Relaxed structures from a DFT study of C on Ga's site at the perfect screw dislocation in GaAs (F-43m)

They can include metastable forms and reference structures, such as a clean host or a free molecule. Learned potentials proposed many of the starting structures, and made any amorphous part.

The defect in the dipole's cell (As288CGa287, charge +1), relaxed in r2SCAN:
576
Lattice="21.2493 -19.6576 2.0034 20.655 19.6576 -2.0062 0 0 16.0337" pbc="T T T"
Ga 30.114 10.234 -0.987
As 13.837 9.35 -0.755
As 27.783 9.458 -0.782
Ga 13.835 6.895 -0.681
As 25.485 6.173 -0.591
Ga 16.152 10.181 -0.602
Ga 23.127 10.258 -0.586
As 16.146 12.637 -0.561
Ga 25.429 13.558 -0.608
As 18.514 6.126 -0.513
Ga 20.826 6.963 -0.502
As 20.811 9.421 -0.542
As 23.113 12.718 -0.518
Ga 18.455 13.476 -0.477
Ga 18.547 3.673 -0.366
As 18.431 15.931 -0.321
Ga 20.729 16.785 -0.297
Ga 40.7 0.401 0.022
As 20.643 19.235 -0.028
Ga 5.779 0.482 0.111
As 28.142 -0.487 0.226
Ga 33.686 0.373 0.197
As 25.703 -3.675 0.412
Ga 14.123 -2.951 0.384
As 5.681 2.922 0.387
Ga 35.957 3.622 0.437
Ga 28.039 -2.933 0.586
As 33.63 2.814 0.593
Ga 7.999 3.693 0.623
As 11.853 -3.877 0.691
As 8.005 6.159 0.737
As 30.406 -6.946 0.846
Ga 11.812 -6.294 0.769
Ga 31.288 6.929 0.864
C 29.91 -0.211 1.039
Ga 29.054 3.66 1.021
As 10.333 9.397 0.985
As 31.289 9.395 0.965
As 9.46 -6.966 1.11
As 28.968 6.131 1.124
Ga 10.326 6.937 1.064
Ga 32.718 -6.13 1.19
As 32.694 -3.637 1.245
Ga 12.662 10.174 1.206
As 12.726 2.786 1.33
Ga 26.623 10.275 1.262
As 26.615 12.739 1.347
As 15.016 6.093 1.368
Ga 24.315 6.989 1.418
As 17.321 9.38 1.419
As 24.301 9.45 1.399
Ga 14.978 13.445 1.436
Ga 7.037 -2.767 1.521
As 26.717 2.859 1.524
Ga 15.031 3.635 1.518
As 21.998 6.155 1.507
Ga 17.331 6.923 1.469
Ga 19.635 10.216 1.464
As 19.62 12.673 1.522
Ga 21.93 13.514 1.511
As 4.735 -3.638 1.578
Ga 35.027 -2.922 1.606
As 10.71 -0.563 1.66
As 19.72 2.853 1.674
Ga 22.025 3.697 1.651
As 21.893 15.968 1.679
Ga 12.945 0.371 1.919
As 34.981 -0.484 2.048
As 17.518 -0.447 2.023
As 24.389 -0.416 1.988
Ga 2.268 0.436 2.002
Ga 19.816 0.405 1.967
Ga 26.666 0.401 1.966
As 6.951 -0.332 2.095
Ga 37.27 0.387 2.056
As 19.99 -16.806 2.296
Ga 22.294 -15.957 2.308
As 22.196 -3.695 2.297
Ga 17.573 -2.901 2.277
Ga 24.499 -2.859 2.346
As 22.275 -13.502 2.448
As 19.921 -6.987 2.447
As 15.271 -3.748 2.404
As 37.163 2.827 2.392
Ga 4.525 3.727 2.408
Ga 17.617 -12.741 2.494
Ga 24.587 -12.668 2.52
As 17.617 -10.282 2.546
Ga 19.929 -9.445 2.497
Ga 15.278 -6.205 2.54
Ga 22.23 -6.15 2.454
As 15.303 -13.573 2.592
As 24.587 -10.211 2.552
As 26.909 -6.924 2.618
Ga 10.609 -2.911 2.61
Ga 26.901 -9.376 2.687
As 29.288 -3.693 2.669
As 9.172 3.012 2.726
Ga 32.479 3.63 2.716
Ga 12.961 -9.483 2.752
As 12.967 -7.029 2.769
Ga 29.246 -6.145 2.817
As 32.467 6.097 2.82
Ga 29.951 0.528 2.931
Ga 30.114 10.238 3.014
Ga 9.07 0.607 3.071
As 30.13 2.943 3.099
As 11.52 6.106 3.137
As 33.915 -7.031 3.195
Ga 8.288 -6.099 3.177
Ga 11.522 3.639 3.232
Ga 27.814 6.955 3.178
As 27.794 9.427 3.219
Ga 31.6 -2.927 3.333
Ga 13.839 6.915 3.334
As 13.829 9.375 3.262
As 8.31 -3.627 3.357
As 25.487 6.165 3.404
Ga 16.15 10.186 3.411
Ga 23.122 10.25 3.419
Ga 25.424 13.548 3.391
Ga 25.522 3.704 3.512
As 18.505 6.115 3.496
Ga 20.819 6.955 3.503
As 20.807 9.413 3.466
As 16.14 12.642 3.454
As 23.108 12.708 3.488
Ga 18.451 13.48 3.537
As 36.219 -3.76 3.587
Ga 3.538 -2.833 3.642
As 16.221 2.815 3.584
Ga 18.533 3.657 3.645
Ga 38.518 -2.908 3.707
As 23.206 2.881 3.665
As 18.421 15.936 3.698
Ga 20.72 16.789 3.72
As 38.476 -0.458 3.996
As 3.376 -0.394 3.992
As 20.975 -0.424 3.995
As 27.889 -0.374 3.979
Ga 16.272 0.375 3.969
Ga 23.256 0.433 3.964
Ga 40.757 0.402 4.022
As 20.638 19.238 4.016
As 13.943 -0.478 4.069
Ga 5.646 0.439 4.076
Ga 33.922 0.371 4.126
As 23.47 -16.772 4.289
Ga 18.817 -15.993 4.332
As 18.735 -3.724 4.297
Ga 21.034 -2.875 4.27
As 31.689 -0.591 4.295
Ga 18.758 -6.181 4.445
As 25.691 -3.659 4.405
Ga 14.077 -2.925 4.39
As 5.702 2.906 4.397
As 18.798 -13.537 4.478
As 25.755 -13.478 4.531
Ga 21.108 -12.698 4.461
As 21.101 -10.241 4.503
Ga 23.415 -9.406 4.541
As 16.45 -7.02 4.531
As 23.406 -6.948 4.482
Ga 28 -2.812 4.489
Ga 35.981 3.636 4.459
Ga 14.134 -12.764 4.639
Ga 16.451 -9.477 4.566
Ga 25.721 -6.116 4.576
As 33.676 2.792 4.635
Ga 28.069 -12.662 4.704
As 14.14 -10.311 4.71
As 28.073 -10.212 4.713
As 11.743 -3.66 4.676
Ga 7.992 3.829 4.685
Ga 11.757 -6.148 4.768
As 7.983 6.25 4.762
Ga 30.402 -9.444 4.948
As 30.416 -6.996 4.873
Ga 31.289 6.937 4.88
As 10.338 9.4 5.002
As 31.287 9.399 4.968
As 9.449 -6.952 5.123
Ga 10.33 6.946 5.076
Ga 32.765 -6.31 5.203
Ga 28.975 3.669 5.215
As 28.971 6.139 5.163
As 32.808 -3.897 5.264
Ga 12.664 10.173 5.253
Ga 26.616 10.27 5.25
As 26.603 12.729 5.349
As 12.723 2.737 5.372
As 15.011 6.078 5.38
Ga 24.313 6.98 5.419
As 17.319 9.377 5.43
As 24.299 9.44 5.4
Ga 7.054 -2.809 5.498
Ga 15.031 3.612 5.54
As 21.997 6.153 5.511
Ga 17.329 6.916 5.481
Ga 19.635 10.215 5.474
As 19.621 12.674 5.532
Ga 14.976 13.441 5.461
Ga 21.934 13.517 5.519
As 4.738 -3.655 5.58
Ga 35.072 -2.966 5.611
As 26.653 2.913 5.552
Ga 9.034 0.554 5.679
As 19.722 2.852 5.678
Ga 22.029 3.698 5.652
As 21.898 15.975 5.688
Ga 19.792 0.403 5.949
Ga 26.708 0.482 5.91
As 17.509 -0.456 5.973
As 35.134 -0.521 6.002
As 6.822 -0.388 6.03
As 24.418 -0.388 5.997
Ga 12.86 0.332 6.137
Ga 2.272 0.438 6.057
Ga 37.372 0.372 6.051
As 20.002 -16.807 6.301
Ga 22.302 -15.96 6.313
As 22.204 -3.685 6.307
Ga 17.56 -2.906 6.274
Ga 24.507 -2.832 6.349
As 15.261 -3.756 6.386
As 37.189 2.81 6.395
Ga 4.523 3.728 6.392
As 22.282 -13.505 6.455
Ga 17.625 -12.732 6.505
Ga 24.592 -12.666 6.53
Ga 19.932 -9.439 6.508
As 19.924 -6.981 6.46
Ga 15.274 -6.212 6.536
Ga 22.234 -6.142 6.464
As 15.313 -13.564 6.611
As 17.62 -10.274 6.559
As 24.584 -10.212 6.56
As 26.896 -6.939 6.616
As 29.219 -3.673 6.604
Ga 12.958 -9.481 6.728
Ga 26.903 -9.395 6.688
As 12.957 -7.024 6.717
As 9.166 2.868 6.66
Ga 29.217 -6.127 6.794
Ga 10.61 -3.013 6.824
Ga 32.439 3.643 6.753
As 32.461 6.109 6.832
As 31.623 -0.595 6.861
Ga 30.111 10.236 7.025
Ga 31.561 -3.021 7.137
As 10.701 -0.587 7.084
As 11.506 6.1 7.143
Ga 8.269 -6.109 7.194
As 30.115 2.889 7.221
Ga 11.477 3.638 7.21
Ga 27.788 7.01 7.183
As 27.781 9.46 7.219
As 33.913 -7.038 7.268
Ga 13.835 6.897 7.346
As 13.834 9.353 7.282
As 8.27 -3.65 7.395
As 25.477 6.183 7.42
Ga 16.15 10.184 7.424
Ga 23.131 10.254 7.424
Ga 25.431 13.556 7.399
As 18.519 6.123 7.506
Ga 20.832 6.959 7.515
As 20.814 9.417 7.475
As 16.139 12.64 7.474
As 23.115 12.714 7.496
Ga 18.448 13.479 7.548
As 36.21 -3.766 7.626
Ga 3.547 -2.825 7.647
As 16.253 2.819 7.603
Ga 25.498 3.73 7.569
Ga 38.503 -2.91 7.73
As 23.191 2.888 7.68
Ga 18.556 3.669 7.657
As 18.412 15.934 7.715
Ga 20.713 16.784 7.73
Ga 33.776 0.313 7.901
As 3.467 -0.381 8.019
As 20.939 -0.417 8
As 27.76 -0.402 7.971
Ga 16.448 0.383 7.983
Ga 23.23 0.439 7.958
As 20.617 19.232 8.022
As 14.201 -0.498 8.063
As 38.439 -0.464 8.054
Ga 40.716 0.399 8.057
Ga 5.774 0.482 8.135
Ga 29.96 0.599 8.207
As 23.467 -16.768 8.304
Ga 18.83 -15.991 8.341
As 18.723 -3.716 8.302
Ga 21.024 -2.869 8.273
As 25.688 -3.663 8.404
Ga 14.126 -2.95 8.403
As 5.68 2.923 8.406
Ga 35.966 3.604 8.447
As 18.804 -13.537 8.485
As 25.759 -13.474 8.544
Ga 21.112 -12.698 8.467
As 21.103 -10.242 8.511
Ga 23.415 -9.405 8.549
As 16.439 -7.01 8.541
As 23.405 -6.95 8.49
Ga 18.75 -6.174 8.453
Ga 28 -2.824 8.499
Ga 14.129 -12.744 8.65
Ga 16.444 -9.469 8.576
Ga 25.718 -6.116 8.578
As 33.659 2.735 8.606
Ga 7.998 3.695 8.642
Ga 28.066 -12.636 8.748
As 14.124 -10.28 8.718
As 28.072 -10.188 8.737
As 11.855 -3.877 8.709
Ga 11.812 -6.293 8.786
As 8.005 6.162 8.755
As 30.398 -6.957 8.862
Ga 31.297 6.963 8.901
Ga 30.403 -9.417 8.953
As 10.331 9.404 9.005
As 31.295 9.422 8.982
As 9.46 -6.965 9.124
Ga 10.326 6.942 9.084
Ga 32.706 -6.154 9.206
Ga 28.972 3.846 9.217
As 28.947 6.267 9.171
Ga 12.653 10.203 9.238
As 32.695 -3.686 9.259
As 12.731 2.787 9.35
Ga 26.62 10.288 9.267
As 15.02 6.094 9.39
Ga 24.316 6.998 9.439
As 17.325 9.38 9.439
As 24.303 9.456 9.414
As 26.617 12.748 9.356
Ga 7.038 -2.767 9.537
Ga 15.036 3.636 9.539
As 22.004 6.154 9.528
Ga 17.336 6.923 9.488
Ga 19.639 10.216 9.482
As 19.621 12.673 9.54
Ga 14.956 13.473 9.462
Ga 21.932 13.511 9.527
As 4.736 -3.64 9.592
Ga 35.011 -2.915 9.611
As 26.683 2.917 9.559
As 10.716 -0.563 9.678
As 19.733 2.853 9.701
Ga 22.04 3.696 9.679
As 21.891 15.966 9.696
Ga 12.951 0.373 9.94
Ga 26.623 0.458 9.931
As 34.853 -0.484 9.979
As 24.361 -0.391 10.011
Ga 2.248 0.434 10.037
Ga 19.84 0.407 10.017
Ga 37.172 0.364 10.047
As 17.537 -0.443 10.057
As 6.952 -0.332 10.114
As 19.998 -16.807 10.317
Ga 22.299 -15.955 10.328
As 22.197 -3.687 10.309
Ga 17.582 -2.898 10.302
Ga 24.496 -2.835 10.345
As 15.279 -3.742 10.424
As 37.151 2.81 10.408
Ga 4.522 3.728 10.427
As 22.278 -13.5 10.466
Ga 17.618 -12.745 10.51
Ga 24.588 -12.664 10.539
Ga 19.929 -9.444 10.513
As 19.922 -6.984 10.464
Ga 22.231 -6.143 10.468
As 15.305 -13.585 10.605
As 17.617 -10.283 10.562
As 24.587 -10.205 10.569
As 26.903 -6.911 10.625
Ga 15.283 -6.199 10.559
As 29.255 -3.632 10.603
Ga 10.613 -2.909 10.628
Ga 26.899 -9.365 10.702
Ga 30.143 0.603 10.737
As 9.174 3.014 10.743
Ga 32.473 3.642 10.73
Ga 12.97 -9.469 10.772
As 12.973 -7.019 10.787
Ga 29.226 -6.091 10.8
As 32.483 6.112 10.834
Ga 30.121 10.26 11.037
Ga 9.072 0.608 11.084
As 33.89 -6.996 11.237
Ga 8.291 -6.095 11.191
Ga 31.546 -2.789 11.236
As 30.132 3.014 11.154
Ga 11.523 3.643 11.248
As 11.521 6.11 11.153
Ga 27.789 7.044 11.224
As 27.786 9.492 11.245
Ga 13.839 6.924 11.35
As 13.828 9.386 11.28
As 8.314 -3.624 11.372
As 25.485 6.196 11.436
Ga 16.148 10.197 11.425
Ga 23.127 10.251 11.438
Ga 25.428 13.547 11.408
As 18.51 6.115 11.514
Ga 20.824 6.956 11.523
As 20.811 9.414 11.483
As 16.135 12.654 11.467
As 23.113 12.709 11.504
As 36.164 -3.729 11.629
As 16.227 2.815 11.602
Ga 25.531 3.738 11.562
Ga 18.447 13.487 11.551
Ga 38.47 -2.897 11.734
Ga 3.537 -2.837 11.658
As 23.227 2.891 11.705
Ga 18.54 3.659 11.665
As 18.408 15.944 11.708
Ga 20.711 16.789 11.733
As 27.999 -0.304 11.854
As 38.347 -0.451 12.038
As 3.377 -0.396 12.011
Ga 16.28 0.376 11.992
Ga 23.35 0.446 12.045
As 20.615 19.239 12.018
As 13.95 -0.475 12.089
As 21.042 -0.406 12.05
Ga 33.708 0.314 12.11
Ga 5.646 0.439 12.092
Ga 40.664 0.394 12.055
As 23.466 -16.773 12.312
Ga 18.803 -16.002 12.347
As 18.757 -3.713 12.319
Ga 21.062 -2.861 12.297
As 31.496 -0.602 12.271
As 25.692 -3.634 12.402
Ga 14.083 -2.92 12.409
Ga 27.981 -2.738 12.428
As 5.703 2.908 12.414
As 18.793 -13.543 12.494
As 25.755 -13.474 12.549
Ga 21.104 -12.699 12.478
As 21.101 -10.239 12.52
As 16.46 -7.011 12.548
As 23.411 -6.938 12.496
Ga 18.769 -6.171 12.464
Ga 35.943 3.619 12.467
Ga 16.459 -9.469 12.583
Ga 23.415 -9.399 12.557
Ga 25.725 -6.096 12.584
As 33.651 2.765 12.638
Ga 14.145 -12.756 12.653
Ga 28.07 -12.653 12.721
As 14.15 -10.301 12.726
As 28.074 -10.199 12.727
As 11.748 -3.653 12.693
Ga 7.992 3.834 12.7
Ga 11.763 -6.138 12.786
As 7.984 6.256 12.776
As 30.404 -6.955 12.866
Ga 31.31 6.964 12.903
Ga 30.399 -9.412 12.956
As 10.336 9.416 13.009
As 31.3 9.422 12.985
As 9.454 -6.935 13.141
Ga 10.33 6.958 13.087
Ga 32.731 -6.202 13.233
As 28.976 6.232 13.173
As 32.721 -3.762 13.261
Ga 29.062 3.796 13.291
Ga 12.658 10.201 13.26
Ga 26.612 10.287 13.29
As 12.722 2.738 13.385
As 15.012 6.078 13.391
As 17.321 9.378 13.439
As 24.298 9.449 13.427
As 26.602 12.741 13.376
Ga 7.058 -2.809 13.511
As 21.997 6.158 13.534
Ga 17.328 6.918 13.493
Ga 24.313 6.989 13.453
Ga 19.637 10.217 13.487
As 19.625 12.676 13.541
Ga 14.971 13.459 13.471
Ga 21.938 13.518 13.533
As 4.743 -3.656 13.594
As 26.733 2.981 13.581
Ga 15.03 3.612 13.552
Ga 34.994 -2.907 13.661
Ga 9.036 0.557 13.693
As 19.726 2.854 13.699
Ga 22.033 3.703 13.676
As 21.904 15.975 13.695
Ga 27.025 0.557 13.912
As 17.523 -0.451 13.993
As 6.827 -0.388 14.042
Ga 19.811 0.404 13.975
As 34.876 -0.473 14.112
As 24.646 -0.345 14.08
Ga 2.258 0.437 14.066
Ga 37.183 0.358 14.114
Ga 12.854 0.332 14.151
As 19.979 -16.812 14.323
Ga 22.286 -15.968 14.332
As 22.248 -3.66 14.332
Ga 17.571 -2.901 14.292
As 15.27 -3.749 14.403
Ga 24.563 -2.802 14.377
As 37.149 2.809 14.417
Ga 4.521 3.727 14.407
As 22.275 -13.51 14.472
Ga 17.618 -12.736 14.521
Ga 24.587 -12.669 14.547
Ga 19.936 -9.433 14.525
As 19.938 -6.97 14.478
Ga 22.252 -6.125 14.482
As 15.308 -13.574 14.625
As 17.624 -10.274 14.576
As 24.583 -10.212 14.576
As 26.893 -6.934 14.629
Ga 15.283 -6.204 14.553
As 29.136 -3.661 14.599
Ga 12.97 -9.467 14.744
Ga 26.901 -9.393 14.704
As 12.966 -7.013 14.734
As 9.167 2.87 14.673
Ga 32.353 3.621 14.719
Ga 29.214 -6.126 14.805
Ga 10.61 -3.011 14.84
As 32.472 6.096 14.843
Ga 31.412 -2.932 15.134
As 10.698 -0.586 15.099
As 30.15 2.62 15.058
Ga 8.27 -6.105 15.215
Ga 11.476 3.641 15.221
As 11.505 6.103 15.154
Ga 27.8 7.006 15.222
As 33.902 -7.001 15.27
As 8.27 -3.647 15.413
As 36.198 -3.746 15.632
As 16.247 2.82 15.615
Ga 25.512 3.709 15.587
Ga 38.497 -2.903 15.745
Ga 3.553 -2.827 15.659
As 23.198 2.887 15.698
As 31.343 -0.572 15.989
As 38.414 -0.455 16.048
As 3.474 -0.382 16.02
As 20.982 -0.412 16.012
Ga 16.436 0.383 15.99
Ga 23.292 0.437 15.965
As 14.192 -0.499 16.074
As 23.462 -16.769 16.319
As 18.735 -3.711 16.319
Ga 21.04 -2.864 16.29
Ga 18.8 -16.002 16.359
As 18.793 -13.545 16.502
Ga 21.103 -12.704 16.483
As 21.102 -10.246 16.528
As 23.409 -6.953 16.51
Ga 18.756 -6.17 16.47
As 25.759 -13.474 16.56
Ga 16.447 -9.466 16.592
Ga 23.414 -9.41 16.567
As 16.445 -7.006 16.557
Ga 25.725 -6.131 16.604
Ga 14.126 -12.743 16.661
As 14.129 -10.278 16.733
Ga 28.068 -12.634 16.763
As 28.075 -10.184 16.752
Ga 30.409 -9.41 16.967
